Relaxed structures: P63/mmc Tl(10-10) on P21 HfZrO4(001) [ferroelectric hafnia (100)]

4 cells of Tl(10-10) on 3 of HfZrO4(001), with [1-210] along [110]; the film is strained by +2.1% and −3.2% in the plane and +0.9% along its normal. The learned potential PET-MAD placed the film on the substrate, for up to three pairs of terminations. DFT then relaxed up to 6 Å on each side of the interface, with the rest of the substrate held and the rest of the film rigid, and the same atoms of each slab alone.

The interface (Hf24O96Tl32Zr24), relaxed in r2SCAN+rVV10:
176
Lattice="5.0394 5.0603 0 -10.0787 5.0603 0 0 0 46.08" pbc="T T F"
O -0.033 1.251 6.692
O -5.072 6.311 6.692
O -0.033 6.311 6.692
O -7.528 3.938 6.867
O -2.488 3.938 6.867
O 2.551 3.938 6.867
Zr -1.22 2.526 7.65
Zr -6.26 7.587 7.65
Zr -1.22 7.587 7.65
Zr -8.858 5.111 7.8
Zr -3.819 5.111 7.8
Zr 1.22 5.111 7.8
O -2.753 1.614 8.503
O -7.792 6.674 8.503
O -2.753 6.674 8.503
O -5.121 3.786 8.773
O -0.081 3.786 8.773
O -5.121 8.847 8.773
O -0.124 1.265 9.296
O -5.163 6.325 9.296
O -0.124 6.325 9.296
O -7.767 4.186 9.621
O -2.727 4.186 9.621
O 2.312 4.186 9.621
Hf -3.839 2.529 10.227
Hf 1.201 2.529 10.227
Hf -3.839 7.589 10.227
Hf -6.219 5.081 10.545
Hf -1.18 5.081 10.545
Hf 3.86 5.081 10.545
O -2.212 1.747 11.121
O -7.251 6.807 11.121
O -2.212 6.807 11.121
O -4.85 3.791 11.53
O 0.189 3.791 11.53
O -4.85 8.852 11.53
O 0.182 1.266 11.847
O -4.858 6.327 11.847
O 0.182 6.327 11.847
O -7.185 4.362 12.334
O -2.145 4.362 12.334
O 2.894 4.362 12.334
Zr -1.181 2.51 12.864
Zr -6.22 7.57 12.864
Zr -1.181 7.57 12.864
Zr -8.904 5.04 13.194
Zr -3.864 5.04 13.194
Zr 1.175 5.04 13.194
O -2.9 1.832 13.725
O -7.939 6.892 13.725
O -2.9 6.892 13.725
O -5.237 3.784 14.268
O -0.197 3.784 14.268
O -5.237 8.844 14.268
O -0.206 1.252 14.437
O -5.246 6.313 14.437
O -0.206 6.313 14.437
O -7.906 4.335 14.963
O -2.866 4.335 14.963
O 2.173 4.335 14.963
Hf -3.876 2.516 15.485
Hf 1.164 2.516 15.485
Hf -3.876 7.576 15.485
Hf -6.208 5.046 15.82
Hf -1.168 5.046 15.82
Hf 3.871 5.046 15.82
O -2.177 1.805 16.342
O -7.217 6.865 16.342
O -2.177 6.865 16.342
O -4.837 3.782 16.868
O 0.202 3.782 16.868
O -4.837 8.843 16.868
O 0.193 1.254 17.038
O -4.846 6.314 17.038
O 0.193 6.314 17.038
O -7.183 4.362 17.58
O -2.144 4.362 17.58
O 2.895 4.362 17.58
Zr -1.18 2.51 18.111
Zr -6.219 7.57 18.111
Zr -1.18 7.57 18.111
Zr -8.902 5.04 18.441
Zr -3.863 5.04 18.441
Zr 1.176 5.04 18.441
O -2.899 1.832 18.971
O -7.938 6.892 18.971
O -2.899 6.892 18.971
O -5.236 3.784 19.514
O -0.196 3.784 19.514
O -5.236 8.844 19.514
O -0.205 1.252 19.684
O -5.245 6.313 19.684
O -0.205 6.313 19.684
O -7.905 4.335 20.21
O -2.865 4.335 20.21
O 2.174 4.335 20.21
Hf -3.874 2.516 20.732
Hf 1.165 2.516 20.732
Hf -3.874 7.576 20.732
Hf -6.206 5.046 21.067
Hf -1.167 5.046 21.067
Hf 3.872 5.046 21.067
O -2.176 1.805 21.589
O -7.216 6.865 21.589
O -2.176 6.865 21.589
O -4.843 3.792 22.069
O 0.2 3.789 22.073
O -4.842 8.85 22.078
O 0.173 1.251 22.373
O -4.872 6.317 22.367
O 0.177 6.312 22.357
O -7.21 4.318 22.816
O -2.165 4.315 22.811
O 2.878 4.311 22.814
Zr -1.189 2.532 23.387
Zr -6.232 7.596 23.399
Zr -1.19 7.593 23.388
Zr -8.875 5.04 23.702
Zr -3.842 5.045 23.68
Zr 1.207 5.037 23.681
O -2.813 1.717 24.253
O -7.863 6.787 24.284
O -2.813 6.777 24.274
O -5.15 3.783 24.635
O -0.102 3.77 24.645
O -5.135 8.825 24.663
O -0.129 6.293 25.121
O -0.131 1.222 25.201
O -5.164 6.281 25.186
O -2.731 4.137 25.423
O -7.755 4.14 25.458
O 2.327 4.137 25.455
Hf -3.821 2.554 26.041
Hf 1.223 2.56 26.094
Hf -3.821 7.621 26.091
Hf -6.24 5.026 26.349
Hf -1.207 5.032 26.265
Hf 3.844 5.016 26.368
O -2.532 1.401 26.992
O -7.528 6.466 27.017
O -2.439 6.469 26.995
O -5.057 3.642 27.205
O -0.021 3.768 27.216
O -5.03 8.748 27.248
Tl -0.643 1.843 29.301
Tl -4.278 5.614 29.314
Tl 1.87 4.434 29.408
Tl -1.784 8.115 29.438
Tl -7.505 6.272 30.01
Tl -5.003 8.783 30.122
Tl -3.702 2.517 30.227
Tl -1.207 4.98 30.244
Tl 0.661 3.031 32.297
Tl -5.658 4.37 32.341
Tl 3.167 5.588 32.355
Tl -3.138 6.86 32.355
Tl -8.775 4.951 33.236
Tl 0.038 6.22 33.239
Tl -6.269 7.494 33.24
Tl -2.477 3.687 33.267
Tl -0.77 1.496 35.372
Tl 1.75 4.026 35.372
Tl -4.549 5.291 35.372
Tl -2.029 7.821 35.372
Tl -3.92 2.129 36.316
Tl -1.4 4.659 36.316
Tl -7.7 5.924 36.316
Tl -5.18 8.454 36.316
Tl 0.479 2.743 38.415
Tl -5.82 4.008 38.415
Tl 2.999 5.273 38.415
Tl -3.3 6.538 38.415
Tl -2.66 3.383 39.356
Tl -8.959 4.648 39.356
Tl -0.14 5.913 39.356
Tl -6.44 7.178 39.356

The strained slab of P63/mmc Tl(10-10) alone (Tl32), relaxed in r2SCAN+rVV10:
32
Lattice="5.0394 5.0603 0 -10.0787 5.0603 0 0 0 24" pbc="T T F"
Tl -0.405 2.019 6.958
Tl 2.115 4.549 6.958
Tl -4.184 5.814 6.958
Tl -1.665 8.344 6.958
Tl -3.568 2.651 7.867
Tl -1.047 5.181 7.867
Tl -7.347 6.446 7.865
Tl -4.827 8.976 7.866
Tl 0.781 3.261 9.952
Tl -5.519 4.526 9.952
Tl 3.301 5.791 9.952
Tl -2.999 7.056 9.953
Tl -2.367 3.884 10.905
Tl -8.667 5.149 10.905
Tl 0.152 6.414 10.905
Tl -6.147 7.679 10.905
Tl -0.777 1.611 13.048
Tl 1.743 4.141 13.048
Tl -4.557 5.406 13.048
Tl -2.037 7.937 13.048
Tl -3.928 2.244 13.991
Tl -1.408 4.774 13.991
Tl -7.707 6.04 13.991
Tl -5.187 8.57 13.991
Tl 0.472 2.858 16.091
Tl -5.827 4.123 16.091
Tl 2.991 5.389 16.091
Tl -3.308 6.654 16.091
Tl -2.668 3.498 17.032
Tl -8.967 4.763 17.032
Tl -0.148 6.028 17.032
Tl -6.447 7.293 17.032

The interface (Hf24O96Tl32Zr24), relaxed in r2SCAN+rVV10:
176
Lattice="5.0394 5.0603 0 -10.0787 5.0603 0 0 0 46.08" pbc="T T F"
O 0.007 1.216 6.684
O -5.032 6.276 6.684
O 0.007 6.276 6.684
O -7.593 3.902 6.874
O -2.554 3.902 6.874
O 2.485 3.902 6.874
Hf -3.832 2.496 7.614
Hf 1.207 2.496 7.614
Hf -3.832 7.556 7.614
Hf -6.269 5.092 7.796
Hf -1.23 5.092 7.796
Hf 3.809 5.092 7.796
O -2.33 1.572 8.48
O -7.369 6.633 8.48
O -2.33 6.633 8.48
O -4.938 3.769 8.722
O 0.101 3.769 8.722
O -4.938 8.83 8.722
O 0.096 1.246 9.268
O -4.943 6.306 9.268
O 0.096 6.306 9.268
O -7.303 4.206 9.609
O -2.263 4.206 9.609
O 2.776 4.206 9.609
Zr -1.208 2.51 10.224
Zr -6.247 7.57 10.224
Zr -1.208 7.57 10.224
Zr -8.889 5.065 10.516
Zr -3.85 5.065 10.516
Zr 1.189 5.065 10.516
O -2.867 1.769 11.106
O -7.906 6.83 11.106
O -2.867 6.83 11.106
O -5.218 3.786 11.539
O -0.178 3.786 11.539
O -5.218 8.846 11.539
O -0.197 1.26 11.843
O -5.236 6.321 11.843
O -0.196 6.321 11.843
O -7.907 4.335 12.322
O -2.868 4.335 12.322
O 2.172 4.335 12.322
Hf -3.877 2.516 12.844
Hf 1.163 2.516 12.844
Hf -3.877 7.576 12.844
Hf -6.209 5.046 13.179
Hf -1.169 5.046 13.179
Hf 3.87 5.046 13.179
O -2.178 1.805 13.701
O -7.218 6.865 13.701
O -2.179 6.865 13.701
O -4.838 3.782 14.227
O 0.201 3.782 14.227
O -4.838 8.843 14.227
O 0.192 1.254 14.396
O -4.847 6.314 14.396
O 0.192 6.314 14.396
O -7.185 4.362 14.939
O -2.145 4.362 14.939
O 2.894 4.362 14.939
Zr -1.181 2.51 15.47
Zr -6.22 7.57 15.47
Zr -1.181 7.57 15.47
Zr -8.904 5.04 15.8
Zr -3.864 5.04 15.8
Zr 1.175 5.04 15.8
O -2.9 1.832 16.33
O -7.939 6.892 16.33
O -2.9 6.892 16.33
O -5.237 3.784 16.873
O -0.197 3.784 16.873
O -5.237 8.844 16.873
O -0.206 1.252 17.043
O -5.246 6.313 17.043
O -0.206 6.313 17.043
O -7.906 4.335 17.569
O -2.866 4.335 17.569
O 2.173 4.335 17.569
Hf -3.876 2.516 18.091
Hf 1.164 2.516 18.091
Hf -3.876 7.576 18.091
Hf -6.208 5.046 18.426
Hf -1.168 5.046 18.426
Hf 3.871 5.046 18.426
O -2.177 1.805 18.948
O -7.217 6.865 18.948
O -2.177 6.865 18.948
O -4.837 3.782 19.474
O 0.202 3.782 19.474
O -4.837 8.843 19.474
O 0.193 1.254 19.643
O -4.846 6.314 19.643
O 0.193 6.314 19.643
O -7.183 4.362 20.186
O -2.144 4.362 20.186
O 2.895 4.362 20.186
Zr -1.18 2.51 20.717
Zr -6.219 7.57 20.717
Zr -1.18 7.57 20.717
Zr -8.902 5.04 21.047
Zr -3.863 5.04 21.047
Zr 1.176 5.04 21.047
O -2.899 1.832 21.577
O -7.938 6.892 21.577
O -2.899 6.892 21.577
O -5.226 3.788 22.071
O -0.193 3.793 22.068
O -5.23 8.852 22.062
O -0.191 1.254 22.369
O -5.227 6.307 22.368
O -0.188 6.31 22.384
O -7.876 4.28 22.792
O -2.844 4.292 22.811
O 2.193 4.29 22.792
Hf -3.859 2.539 23.362
Hf 1.175 2.541 23.363
Hf -3.854 7.591 23.362
Hf -6.231 5.031 23.685
Hf -1.198 5.048 23.697
Hf 3.835 5.051 23.677
O -2.28 1.695 24.269
O -7.327 6.725 24.252
O -2.277 6.736 24.283
O -4.905 3.761 24.639
O 0.123 3.781 24.627
O -4.915 8.842 24.596
O 0.104 1.23 25.105
O -4.937 6.293 25.089
O 0.093 6.278 25.159
O -7.314 4.144 25.404
O 2.748 4.161 25.393
O -2.259 4.174 25.458
Zr -6.251 7.641 26.032
Zr -1.226 2.539 26.082
Zr -1.21 7.612 26.119
Zr -8.845 5.044 26.255
Zr 1.186 5.004 26.315
Zr -3.83 5.055 26.282
O -2.491 1.331 27.036
O -7.575 6.488 26.99
O -2.676 6.566 27.029
O 0.114 3.568 27.227
O -5.095 3.844 27.239
O -5.021 8.801 27.174
Tl -0.202 6.113 29.161
Tl -2.692 3.542 29.346
Tl -9.033 4.826 29.633
Tl -6.499 7.295 29.567
Tl -3.276 6.739 30.042
Tl 0.451 2.982 30.061
Tl -5.808 4.152 30.107
Tl 2.942 5.478 30.077
Tl -3.904 2.305 32.247
Tl -1.338 4.888 32.221
Tl -7.69 6.091 32.427
Tl -5.187 8.635 32.414
Tl -0.759 1.711 33.191
Tl 1.777 4.212 33.225
Tl -4.473 5.451 33.167
Tl -1.99 7.989 33.225
Tl -2.767 3.325 35.331
Tl -9.066 4.59 35.331
Tl -0.247 5.855 35.331
Tl -6.546 7.12 35.331
Tl 0.382 2.693 36.275
Tl -5.917 3.958 36.275
Tl 2.902 5.223 36.275
Tl -3.397 6.488 36.275
Tl -4.037 2.042 38.374
Tl -1.518 4.572 38.374
Tl -7.817 5.837 38.374
Tl -5.297 8.367 38.374
Tl -0.877 1.416 39.316
Tl 1.642 3.946 39.316
Tl -4.657 5.212 39.316
Tl -2.137 7.742 39.316
